Relaxed structures from a DFT study of these cases:
- tetrakis(tert-butoxo)hafnium adsorbed on a full inhibitor layer of ethanol (bound by EtOH + OH* → C2H5O* + H2O; 5.9 per nm²) on amorphous HfO2 with 6.7 OH per nm²
- the reaction [C2H5O]* + Hf(OtBu)4 → OtBu* + [C2H5O]Hf(OtBu)3 (Hf(OtBu)4 = tetrakis(tert-butoxo)hafnium) at a full inhibitor layer of ethanol (bound by EtOH + OH* → C2H5O* + H2O; 5.9 per nm²) on amorphous HfO2 with 6.7 OH per nm²
- the reaction O-H* + Hf(OtBu)4 → O-Hf(OtBu)3* + tBuOH (Hf(OtBu)4 = tetrakis(tert-butoxo)hafnium) at a full inhibitor layer of ethanol (bound by EtOH + OH* → C2H5O* + H2O; 5.9 per nm²) on amorphous HfO2 with 6.7 OH per nm²
- tetrakis(tert-butoxo)hafnium adsorbed on a full inhibitor layer of ethanol (bound by EtOH + OH* → C2H5O* + H2O; 5.9 per nm²), less one molecule per cell, on amorphous HfO2 with 6.7 OH per nm²
- the reaction [C2H5O]* + Hf(OtBu)4 → OtBu* + [C2H5O]Hf(OtBu)3 (Hf(OtBu)4 = tetrakis(tert-butoxo)hafnium) at a full inhibitor layer of ethanol (bound by EtOH + OH* → C2H5O* + H2O; 5.9 per nm²), less one molecule per cell, on amorphous HfO2 with 6.7 OH per nm²
- the reaction O-H* + Hf(OtBu)4 → O-Hf(OtBu)3* + tBuOH (Hf(OtBu)4 = tetrakis(tert-butoxo)hafnium) at a full inhibitor layer of ethanol (bound by EtOH + OH* → C2H5O* + H2O; 5.9 per nm²), less one molecule per cell, on amorphous HfO2 with 6.7 OH per nm²

They can include metastable forms and reference structures, such as a clean host or a free molecule. Learned potentials proposed many of the starting structures, and made any amorphous part.

A slab (C14H42Hf28O63), relaxed in r2SCAN+rVV10 with the first 49 atoms held:
147
Lattice="11.0452 0 0 -0.3012 10.8186 0 0 0 35" pbc="T T F"
H 3.936 6.808 6
O 4.147 7.473 6.655
H 0.503 1.544 7.021
H 2.618 3.776 7.005
O 1.034 0.885 7.479
O 1.971 3.436 7.627
H 6.892 8.544 7.691
O 1.544 9.102 7.869
O 9.528 8.735 8.066
Hf 3.057 7.979 8.209
H 4.377 10.627 8.22
O 2.018 6.307 8.3
O 4.565 9.685 8.311
O 6.901 8.257 8.61
Hf -0.088 9.996 8.559
O 10.165 4.413 8.75
Hf 2.333 1.742 8.914
O 4.261 1.958 8.916
Hf 1.026 4.792 8.981
H 6.879 6.044 8.958
O 9.872 0.572 9.287
O 6.962 5.309 9.578
O 7.571 2.533 9.751
Hf 8.725 8.243 9.782
O 1.72 0.124 9.932
Hf 5.617 9.168 10.042
O 1.548 3.061 10.13
Hf 8.717 4.309 10.109
O 3.958 7.954 10.117
Hf 5.618 2.347 10.356
O 9.403 6.454 10.389
O 10.53 9.066 10.431
O 5.564 0.263 10.567
Hf 8.797 1.012 10.78
O 7.66 9.826 10.836
O 0.983 5.385 10.872
O 5.046 4.194 10.951
O 6.887 7.56 10.973
O 9.74 2.813 11.216
Hf 6.206 5.764 11.69
O 1.466 8.172 11.661
Hf 0.733 10.249 11.7
Hf -0.152 6.857 11.828
Hf 0.517 3.438 11.92
O 7.726 4.499 11.956
O 4.279 2.079 12.061
O 6.846 1.814 12.203
Hf 3.387 7.977 12.179
O 5.192 9.052 12.168
O 9.967 0.186 12.261
O 1.004 1.495 12.356
O 4.175 6.121 12.353
O 2.781 10.182 12.546
Hf 5.164 0.302 12.629
O 10.275 5.039 12.582
Hf 4.038 3.956 12.825
O 9.406 8.106 12.801
Hf 7.372 8.675 12.755
O 2.065 4.035 13.165
O 6.754 6.881 13.478
O 6.714 10.462 13.47
Hf 7.455 3.162 13.593
O 5.791 4.325 13.639
O 0.44 9.915 13.726
O 0.399 6.864 13.901
Hf 10.775 1.076 13.991
O -0.063 3.159 14.198
O 3.015 8.101 14.246
O 8.846 1.762 14.302
O 4.467 0.035 14.52
Hf 10.235 5.151 14.561
Hf 10.152 8.614 14.735
Hf 2.248 10.068 14.747
O 3.837 2.771 14.812
O 8.28 4.725 14.849
O 7.91 8.751 14.872
O 6.508 1.875 15
H 5.638 5.069 15.048
Hf 7.878 0.154 15.132
O 1.53 1.232 15.105
Hf 1.865 3.334 15.121
O 3.239 5.219 15.209
Hf 7.487 6.672 15.423
Hf 1.916 6.78 15.354
O 9.6 10.529 15.372
O 9.521 6.843 15.606
O 0.749 5.03 15.794
O 0.989 8.627 15.844
Hf 4.813 1.446 15.921
O 5.778 5.513 15.945
O 6.464 0.014 16.684
O 3.087 10.743 16.675
H 7.856 2.984 16.983
H 5.954 9.964 17.047
Hf 4.146 4.895 17.062
O 2.531 3.464 17.174
O 2.729 6.542 17.302
O 7.267 7.358 17.287
O 5.136 2.95 17.392
H 9.251 9.323 17.441
H 0.293 2.036 17.565
H 10.838 3.734 17.694
H 1.924 0.833 17.801
H 7.371 4.466 17.801
H 0.179 7.53 17.807
C 7.494 3.39 17.93
H 1.67 9.901 17.896
C 2.299 10.795 17.858
C 0.358 2.939 18.181
H 9.059 6.941 18.211
C 6.193 2.739 18.345
C 8.2 7.616 18.309
C 8.69 9.053 18.338
C 1.802 3.353 18.399
H 7.853 9.748 18.436
H 6.345 1.661 18.456
H 0.366 5.899 18.464
C 2.177 7.084 18.503
C 0.672 6.94 18.579
H 2.459 8.139 18.565
H 8.25 3.218 18.7
H 1.831 4.315 18.923
O 4.689 5.314 18.893
H 2.32 2.627 19.036
C 3.486 0.074 19.083
H 4.07 0.999 19.07
H 10.932 2.718 19.142
H 5.622 7.677 19.111
H 3.88 10.051 19.128
H 9.354 9.202 19.194
H 5.846 3.13 19.301
H 2.642 6.563 19.335
H 7.737 7.401 19.278
H 0.325 7.298 19.552
H 7.167 5.495 19.714
H 2.886 0.072 19.997
C 5.119 7.396 20.039
H 4.119 7.824 20.033
C 5.075 5.867 20.145
C 6.465 5.35 20.53
H 6.434 4.289 20.78
H 5.661 7.827 20.884
H 3.081 5.793 21.043
H 4.041 4.319 21.237
C 4.087 5.41 21.219
H 6.833 5.887 21.406
H 4.411 5.758 22.203

A molecule (C14H32HfO4), relaxed in r2SCAN+rVV10:
51
C14H32HfO4
C -2.6 1.48 -3.073
C -1.43 0.697 -3.637
O -0.632 0.16 -2.62
H -3.219 0.836 -2.444
H -3.223 1.883 -3.874
H -2.242 2.313 -2.464
H -1.795 -0.12 -4.273
H -0.811 1.346 -4.269
Hf -0.149 -0.263 -0.802
C -1.87 -0.312 2.693
C -2.547 0.083 1.384
C -2.724 1.597 1.307
C -3.888 -0.626 1.231
O -1.714 -0.323 0.314
H -0.896 0.174 2.771
H -2.475 -0.018 3.553
H -1.723 -1.393 2.726
H -3.357 1.963 2.118
H -1.751 2.089 1.377
H -3.184 1.872 0.356
H -4.347 -0.358 0.278
H -3.744 -1.707 1.252
H -4.571 -0.349 2.037
C 1.655 -2.543 1.357
C 1.541 -2.937 -0.113
C 2.918 -2.968 -0.768
C 0.844 -4.287 -0.256
O 0.758 -1.968 -0.784
H 2.255 -3.262 1.918
H 2.123 -1.559 1.445
H 0.662 -2.495 1.81
H 2.823 -3.211 -1.827
H 3.562 -3.712 -0.295
H 3.395 -1.989 -0.681
H 1.413 -5.076 0.239
H -0.151 -4.242 0.19
H 0.737 -4.542 -1.311
C 1.525 3.317 -0.715
C 1.923 2.131 0.158
C 1.843 2.494 1.637
C 3.322 1.639 -0.202
O 1.011 1.079 -0.083
H 2.204 4.159 -0.568
H 1.548 3.031 -1.768
H 0.513 3.64 -0.466
H 2.092 1.625 2.249
H 0.832 2.817 1.891
H 2.537 3.301 1.879
H 4.068 2.417 -0.029
H 3.359 1.349 -1.253
H 3.58 0.769 0.406

A slab (C28H74Hf29O67), relaxed in r2SCAN+rVV10 with the first 49 atoms held:
198
Lattice="11.0452 0 0 -0.3012 10.8186 0 0 0 35" pbc="T T F"
H 3.936 6.808 6
O 4.147 7.473 6.655
H 0.503 1.544 7.021
H 2.618 3.776 7.005
O 1.034 0.885 7.479
O 1.971 3.436 7.627
H 6.892 8.544 7.691
O 1.544 9.102 7.869
O 9.528 8.735 8.066
Hf 3.057 7.979 8.209
H 4.377 10.627 8.22
O 2.018 6.307 8.3
O 4.565 9.685 8.311
O 6.901 8.257 8.61
Hf -0.088 9.996 8.559
O 10.165 4.413 8.75
Hf 2.333 1.742 8.914
O 4.261 1.958 8.916
Hf 1.026 4.792 8.981
H 6.879 6.044 8.958
O 9.872 0.572 9.287
O 6.962 5.309 9.578
O 7.571 2.533 9.751
Hf 8.725 8.243 9.782
O 1.72 0.124 9.932
Hf 5.617 9.168 10.042
O 1.548 3.061 10.13
Hf 8.717 4.309 10.109
O 3.958 7.954 10.117
Hf 5.618 2.347 10.356
O 9.403 6.454 10.389
O 10.53 9.066 10.431
O 5.564 0.263 10.567
Hf 8.797 1.012 10.78
O 7.66 9.826 10.836
O 0.983 5.385 10.872
O 5.046 4.194 10.951
O 6.887 7.56 10.973
O 9.74 2.813 11.216
Hf 6.206 5.764 11.69
O 1.466 8.172 11.661
Hf 0.733 10.249 11.7
Hf -0.152 6.857 11.828
Hf 0.517 3.438 11.92
O 7.726 4.499 11.956
O 4.279 2.079 12.061
O 6.846 1.814 12.203
Hf 3.387 7.977 12.179
O 5.192 9.052 12.168
O 9.966 0.18 12.26
O 1.004 1.495 12.35
O 4.182 6.122 12.353
O 2.779 10.169 12.541
Hf 5.165 0.3 12.619
O 10.275 5.044 12.584
Hf 7.379 8.683 12.75
Hf 4.048 3.953 12.824
O 9.411 8.1 12.792
O 2.077 4.054 13.167
O 6.751 6.888 13.483
O 6.708 10.468 13.465
Hf 7.451 3.169 13.597
O 5.789 4.336 13.655
O 0.435 9.909 13.726
O 0.405 6.865 13.921
Hf 10.773 1.07 13.987
O -0.063 3.156 14.177
O 8.847 1.764 14.279
O 3.004 8.09 14.261
O 4.44 0.086 14.492
Hf 10.232 5.15 14.563
Hf 10.144 8.614 14.737
Hf 2.244 10.068 14.743
O 3.84 2.795 14.822
O 7.932 8.762 14.838
O 8.275 4.717 14.851
O 6.526 1.899 15.039
Hf 7.885 0.16 15.118
O 1.539 1.225 15.076
Hf 1.86 3.314 15.102
H 5.614 5.073 15.163
O 3.256 5.254 15.284
Hf 7.465 6.672 15.411
Hf 1.9 6.789 15.404
O 9.603 10.536 15.384
O 9.494 6.835 15.588
O 0.748 5.018 15.791
Hf 4.815 1.446 15.92
O 0.989 8.638 15.855
O 5.769 5.509 16.055
O 3.124 10.732 16.648
O 6.124 10.775 16.602
H 7.684 3.399 16.893
H 5.921 9.895 16.942
H 10.765 2.884 17.11
O 2.482 3.418 17.147
Hf 4.075 4.834 17.116
O 7.259 7.576 17.19
H 9.046 8.624 17.325
O 5.067 2.945 17.44
O 2.669 6.458 17.417
H 0.663 1.508 17.703
C 0.339 2.521 17.939
C 7.413 3.522 17.942
H 0.378 7.978 17.927
H 1.774 9.886 17.945
C 8.263 8.184 17.967
C 2.592 10.615 17.961
H 7.235 4.579 18.144
H 6.454 1.627 18.208
C 1.503 3.454 18.21
H 0.061 6.263 18.218
H 2.48 0.759 18.273
C 6.207 2.691 18.289
H 1.126 4.475 18.296
H 7.511 10.194 18.35
H 4.816 7.178 18.403
H 4.188 9.298 18.541
H 8.247 3.202 18.568
C 0.602 7.139 18.584
H 8.771 7.418 18.565
C 2.092 6.888 18.667
H 10.74 2.483 18.821
C 7.754 9.281 18.89
C 3.685 10.193 18.917
H 4.733 0.166 19.033
H 2.6 7.804 18.975
H 2.026 3.206 19.135
O 4.682 5.224 19.114
H 6.264 6.547 19.164
C 5.177 6.575 19.247
H 5.905 2.836 19.329
H 8.981 5.496 19.381
H 2.308 6.117 19.413
H 6.86 8.962 19.431
H 0.228 7.371 19.584
H 8.521 9.525 19.629
H 3.279 9.975 19.907
H 1.877 1.48 20.15
H 9.378 4.024 20.278
H 7.55 1.054 20.354
C 9.263 5.106 20.36
H 10.229 5.528 20.643
C 4.771 7.214 20.559
H 7.693 7.371 20.569
H 5.041 8.271 20.568
H 0.575 3.58 20.733
H 3.699 7.138 20.741
O 6.968 4.874 20.997
H 3.333 1.102 21.092
O 3.166 3.687 21.131
H 5.301 10.602 21.118
C 2.299 1.443 21.154
H 8.187 2.41 21.295
Hf 5.109 4.21 21.332
C 7.778 1.403 21.365
C 8.196 5.442 21.397
H 5.302 6.766 21.401
C 8.059 6.96 21.506
H 1.72 0.717 21.733
O 5.602 2.36 21.675
H 9.025 7.421 21.729
H 8.532 0.737 21.792
C 2.278 2.818 21.821
C 0.88 3.423 21.766
C 5.848 0.033 22.152
C 6.506 1.41 22.212
H 0.142 2.777 22.249
H 0.87 4.393 22.269
H 7.363 7.227 22.3
H 6.222 10.084 22.54
H 4.928 0.018 22.741
H 8.861 3.83 22.698
C 8.617 4.891 22.761
O 4.956 5.069 23.048
H 9.5 5.416 23.136
H 3.132 7.003 23.223
H 3.696 2.226 23.35
C 2.688 2.638 23.284
H 7.802 5.019 23.476
H 5.502 7.653 23.52
C 6.805 1.772 23.664
H 7.228 2.773 23.73
H 1.997 1.96 23.791
H 2.671 3.593 23.802
H 2.478 5.531 23.948
H 7.51 1.063 24.106
C 3.199 6.337 24.085
H 5.884 1.753 24.25
C 4.623 5.795 24.215
H 6.614 6.625 24.446
C 5.584 6.974 24.372
H 2.921 6.901 24.978
H 4.093 4.01 25.33
H 5.346 7.539 25.276
C 4.761 4.867 25.419
H 5.786 4.496 25.482
H 4.527 5.397 26.344
